Relaxed structures: Fm-3m Cu(111) on Pbcn CaB2O4(101)

10 cells of Cu(111) on 1 of CaB2O4(101), with [1-21] along [010]; the film is strained by +4.0% and −2.2% in the plane and −0.3% along its normal. The learned potential PET-MAD placed the film on the substrate, for up to three pairs of terminations. DFT then relaxed up to 6 Å on each side of the interface, with the rest of the substrate held and the rest of the film rigid, and the same atoms of each slab alone.

The interface (B28Ca14Cu60O56), relaxed in r2SCAN+rVV10:
158
Lattice="4.2764 0 0 0 13.1272 0 0 0 44.8" pbc="T T F"
O 3.663 6.215 7.127
B 0.723 5.918 7.341
O 1.166 4.683 7.422
O 1.518 7.074 7.556
B 2.885 7.028 7.886
O 3.317 10.489 8.193
Ca 0.979 9.235 8.505
Ca 1.176 2.989 8.688
B 2.902 11.543 8.84
O 3.294 7.836 8.885
O 1.512 11.686 9.048
O 3.654 12.578 9.433
B 0.757 12.793 9.366
O 1.196 0.895 9.646
O 3.216 3.162 9.724
B 3.607 4.308 10.294
O 0.71 4.459 10.42
O 2.848 5.352 10.761
O 0.983 9.19 10.793
B 1.469 5.499 10.933
Ca 3.1 1.228 11.115
Ca 3.302 7.852 11.141
B 1.421 10.18 11.546
O 1.035 6.563 11.57
O 2.803 10.267 11.766
O 0.665 11.145 12.205
B 3.558 11.356 12.16
O 1.146 1.693 12.435
O 3.12 12.551 12.534
O 3.605 3.088 12.836
B 0.715 2.87 12.87
O 1.467 3.96 13.294
B 2.853 4.056 13.493
O 3.289 7.718 13.483
Ca 0.975 6.386 13.864
Ca 1.163 12.95 13.864
O 3.289 5.054 14.245
B 2.853 8.716 14.235
O 1.467 8.812 14.434
O 3.605 9.684 14.892
B 0.715 9.903 14.858
O 3.126 0.265 15.177
O 1.151 11.088 15.253
O 0.671 1.669 15.538
B 3.561 1.45 15.572
O 2.809 2.541 15.996
B 1.423 2.637 16.195
O 0.988 6.299 16.185
Ca 3.301 4.967 16.566
Ca 3.114 11.531 16.566
O 0.988 3.635 16.947
B 1.423 7.297 16.937
O 2.809 7.393 17.136
O 0.671 8.265 17.594
B 3.561 8.483 17.56
O 1.151 11.973 17.879
O 3.126 9.669 17.955
O 3.605 0.25 18.24
B 0.715 0.031 18.274
O 1.467 1.122 18.698
B 2.853 1.218 18.897
O 3.289 4.88 18.887
Ca 0.975 3.548 19.268
Ca 1.163 10.111 19.268
O 3.289 2.216 19.649
B 2.853 5.878 19.639
O 1.467 5.974 19.838
O 3.605 6.846 20.296
B 0.715 7.064 20.262
O 3.098 10.536 20.593
O 1.149 8.246 20.672
O 0.646 11.937 20.925
B 3.537 11.728 20.968
O 2.782 12.822 21.37
O 1.004 3.448 21.585
B 1.398 12.899 21.59
Ca 3.31 2.088 21.949
Ca 3.12 8.704 21.976
B 1.433 4.503 22.257
O 0.952 0.747 22.36
O 2.815 4.628 22.458
O 0.678 5.534 22.808
B 3.57 5.69 22.928
O 1.188 9.113 23.324
O 3.168 6.844 23.474
B 0.745 10.302 23.714
O 3.64 10.513 23.654
O 1.507 11.387 24.115
O 3.205 1.809 24.232
B 2.885 11.425 24.39
Ca 1.148 7.219 24.582
Ca 0.923 0.594 24.693
B 2.752 2.907 24.819
O 1.354 3.038 24.871
O 3.337 12.35 25.218
O 3.498 3.956 25.324
B 0.605 4.122 25.317
O 1.113 5.306 25.628
Cu 3.328 12.094 27.361
Cu 3.32 9.45 27.544
Cu 3.308 4.151 27.643
Cu 1.189 5.571 27.587
Cu 3.319 6.93 27.623
Cu 1.179 8.21 27.61
Cu 1.197 10.759 27.594
Cu 1.191 0.258 27.719
Cu 3.316 1.538 27.676
Cu 1.18 2.783 27.729
Cu 3.926 0.212 29.637
Cu 1.782 4.23 29.627
Cu 3.928 5.531 29.601
Cu 1.79 6.832 29.62
Cu 3.946 8.165 29.649
Cu 1.817 9.468 29.644
Cu 3.938 10.784 29.555
Cu 1.83 12.047 29.627
Cu 1.807 1.557 29.72
Cu 3.919 2.9 29.671
Cu 2.404 0.244 31.689
Cu 0.249 1.57 31.672
Cu 2.393 2.907 31.688
Cu 0.263 4.217 31.675
Cu 2.407 5.523 31.67
Cu 0.264 6.828 31.669
Cu 2.403 8.138 31.664
Cu 0.27 9.467 31.656
Cu 2.42 10.764 31.677
Cu 0.276 12.063 31.661
Cu 0.912 0.265 33.716
Cu 3.05 1.577 33.716
Cu 0.912 2.89 33.716
Cu 3.05 4.203 33.716
Cu 0.912 5.516 33.716
Cu 3.05 6.828 33.716
Cu 0.912 8.141 33.716
Cu 3.05 9.454 33.716
Cu 0.912 10.767 33.716
Cu 3.05 12.079 33.716
Cu 3.675 0.266 35.738
Cu 1.537 1.579 35.738
Cu 3.675 2.892 35.738
Cu 1.537 4.205 35.738
Cu 3.675 5.517 35.738
Cu 1.537 6.83 35.738
Cu 3.675 8.143 35.738
Cu 1.537 9.455 35.738
Cu 3.675 10.768 35.738
Cu 1.537 12.081 35.738
Cu 2.169 0.265 37.75
Cu 0.03 1.578 37.75
Cu 2.169 2.89 37.75
Cu 0.03 4.203 37.75
Cu 2.169 5.516 37.75
Cu 0.03 6.828 37.75
Cu 2.169 8.141 37.75
Cu 0.03 9.454 37.75
Cu 2.169 10.767 37.75
Cu 0.03 12.079 37.75

The strained slab of Fm-3m Cu(111) alone (Cu60), relaxed in r2SCAN+rVV10:
60
Lattice="4.2764 0 0 0 13.1272 0 0 0 24" pbc="T T F"
Cu 1.169 0.273 6.918
Cu 3.308 1.586 6.918
Cu 1.169 2.899 6.918
Cu 3.308 4.211 6.918
Cu 1.169 5.524 6.918
Cu 3.308 6.837 6.918
Cu 1.169 8.15 6.918
Cu 3.308 9.462 6.918
Cu 1.169 10.775 6.918
Cu 3.308 12.088 6.918
Cu 3.932 0.273 8.936
Cu 1.794 1.586 8.936
Cu 3.932 2.899 8.936
Cu 1.794 4.212 8.936
Cu 3.932 5.524 8.936
Cu 1.794 6.837 8.936
Cu 3.932 8.15 8.936
Cu 1.794 9.462 8.936
Cu 3.932 10.775 8.936
Cu 1.794 12.088 8.936
Cu 2.405 0.273 10.967
Cu 0.267 1.586 10.967
Cu 2.405 2.899 10.967
Cu 0.267 4.211 10.967
Cu 2.405 5.524 10.967
Cu 0.267 6.837 10.967
Cu 2.405 8.149 10.967
Cu 0.267 9.462 10.967
Cu 2.405 10.775 10.967
Cu 0.267 12.088 10.967
Cu 0.909 0.273 13.008
Cu 3.047 1.586 13.008
Cu 0.909 2.898 13.008
Cu 3.047 4.211 13.008
Cu 0.909 5.524 13.008
Cu 3.047 6.837 13.008
Cu 0.909 8.149 13.008
Cu 3.047 9.462 13.008
Cu 0.909 10.775 13.008
Cu 3.047 12.088 13.008
Cu 3.672 0.275 15.03
Cu 1.534 1.587 15.03
Cu 3.672 2.9 15.03
Cu 1.534 4.213 15.03
Cu 3.672 5.525 15.03
Cu 1.534 6.838 15.03
Cu 3.672 8.151 15.03
Cu 1.534 9.464 15.03
Cu 3.672 10.776 15.03
Cu 1.534 12.089 15.03
Cu 2.166 0.273 17.042
Cu 0.028 1.586 17.042
Cu 2.166 2.899 17.042
Cu 0.028 4.211 17.042
Cu 2.166 5.524 17.042
Cu 0.028 6.837 17.042
Cu 2.166 8.149 17.042
Cu 0.028 9.462 17.042
Cu 2.166 10.775 17.042
Cu 0.028 12.088 17.042
